Relaxed crystal structures

Cd2SnSiAs4 (I-4), relaxed in HSE06+D3:
{"group": "I-4", "cell": {"a": 5.944, "c": 11.323}, "sites": [["Cd", "2a", 0, 0, 0], ["Cd", "2c", 0, 0.5, 0.25], ["Sn", "2b", 0, 0, 0.5], ["Si", "2d", 0, 0.5, 0.75], ["As", "8g", 0.2277, 0.2692, 0.6331]]}

Zn2SnSiP4 (I-4), relaxed in HSE06+D3:
{"group": "I-4", "cell": {"a": 5.464, "c": 10.77}, "sites": [["Zn", "2a", 0, 0, 0], ["Zn", "2c", 0, 0.5, 0.25], ["Sn", "2b", 0, 0, 0.5], ["Si", "2d", 0, 0.5, 0.75], ["P", "8g", 0.2501, 0.2711, 0.6333]]}

ZnGa2SnP4 (I-4), relaxed in HSE06+D3:
{"group": "I-4", "cell": {"a": 5.502, "c": 10.968}, "sites": [["Ga", "2a", 0, 0, 0], ["Zn", "2c", 0, 0.5, 0.25], ["Sn", "2b", 0, 0, 0.5], ["Ga", "2d", 0, 0.5, 0.75], ["P", "8g", 0.2603, 0.2619, 0.6304]]}

CdIn2SnP4 (I-4), relaxed in HSE06+D3:
{"group": "I-4", "cell": {"a": 5.811, "c": 11.654}, "sites": [["In", "2a", 0, 0, 0], ["Cd", "2c", 0, 0.5, 0.25], ["Sn", "2b", 0, 0, 0.5], ["In", "2d", 0, 0.5, 0.75], ["P", "8g", 0.2462, 0.2479, 0.6245]]}

ZnAl2SnP4 (I-4), relaxed in HSE06+D3:
{"group": "I-4", "cell": {"a": 5.503, "c": 10.999}, "sites": [["Al", "2a", 0, 0, 0], ["Zn", "2c", 0, 0.5, 0.25], ["Sn", "2b", 0, 0, 0.5], ["Al", "2d", 0, 0.5, 0.75], ["P", "8g", 0.2598, 0.2625, 0.6302]]}

Zn2SnGeP4 (I-4), relaxed in HSE06+D3:
{"group": "I-4", "cell": {"a": 5.499, "c": 10.91}, "sites": [["Zn", "2a", 0, 0, 0], ["Zn", "2c", 0, 0.5, 0.25], ["Sn", "2b", 0, 0, 0.5], ["Ge", "2d", 0, 0.5, 0.75], ["P", "8g", 0.2563, 0.2648, 0.6306]]}

ZnInGaSnP4 (I-4), relaxed in HSE06+D3:
{"group": "I-4", "cell": {"a": 5.623, "c": 11.137}, "sites": [["In", "2a", 0, 0, 0], ["Zn", "2c", 0, 0.5, 0.25], ["Sn", "2b", 0, 0, 0.5], ["Ga", "2d", 0, 0.5, 0.75], ["P", "8g", 0.2463, 0.2489, 0.6356]]}

ZnInGaSnP4 (I-4), relaxed in HSE06+D3:
{"group": "I-4", "cell": {"a": 5.583, "c": 11.277}, "sites": [["Ga", "2a", 0, 0, 0], ["Zn", "2c", 0, 0.5, 0.25], ["Sn", "2b", 0, 0, 0.5], ["In", "2d", 0, 0.5, 0.75], ["P", "8g", 0.2729, 0.2487, 0.6248]]}

ZnAl2SnAs4 (I-4), relaxed in HSE06+D3:
{"group": "I-4", "cell": {"a": 5.705, "c": 11.397}, "sites": [["Al", "2a", 0, 0, 0], ["Zn", "2c", 0, 0.5, 0.25], ["Sn", "2b", 0, 0, 0.5], ["Al", "2d", 0, 0.5, 0.75], ["As", "8g", 0.2608, 0.2622, 0.6308]]}

ZnGa2SnP4 (I-42m), relaxed in HSE06+D3:
{"group": "I-42m", "cell": {"a": 5.492, "c": 11.019}, "sites": [["Zn", "2a", 0, 0, 0], ["Sn", "2b", 0, 0, 0.5], ["Ga", "4d", 0, 0.5, 0.25], ["P", "8i", 0.2604, 0.2604, 0.6297]]}

ZnGa2SnP4 (Pc), relaxed in HSE06+D3:
{"group": "Pn", "cell": {"a": 7.756, "b": 6.703, "c": 6.388, "beta": 90.01}, "sites": [["Sn", "2a", 0, 0.1646, 0], ["Ga", "2a", 0.5012, 0.1673, -0.0002], ["Zn", "2a", 0.2511, 0.6652, 0.001], ["Ga", "2a", 0.7503, 0.6703, -0.0004], ["P", "2a", 0.0007, 0.1652, 0.39], ["P", "2a", 0.5006, 0.1826, 0.3674], ["P", "2a", 0.24, 0.657, 0.37], ["P", "2a", 0.7611, 0.6626, 0.3674]]}
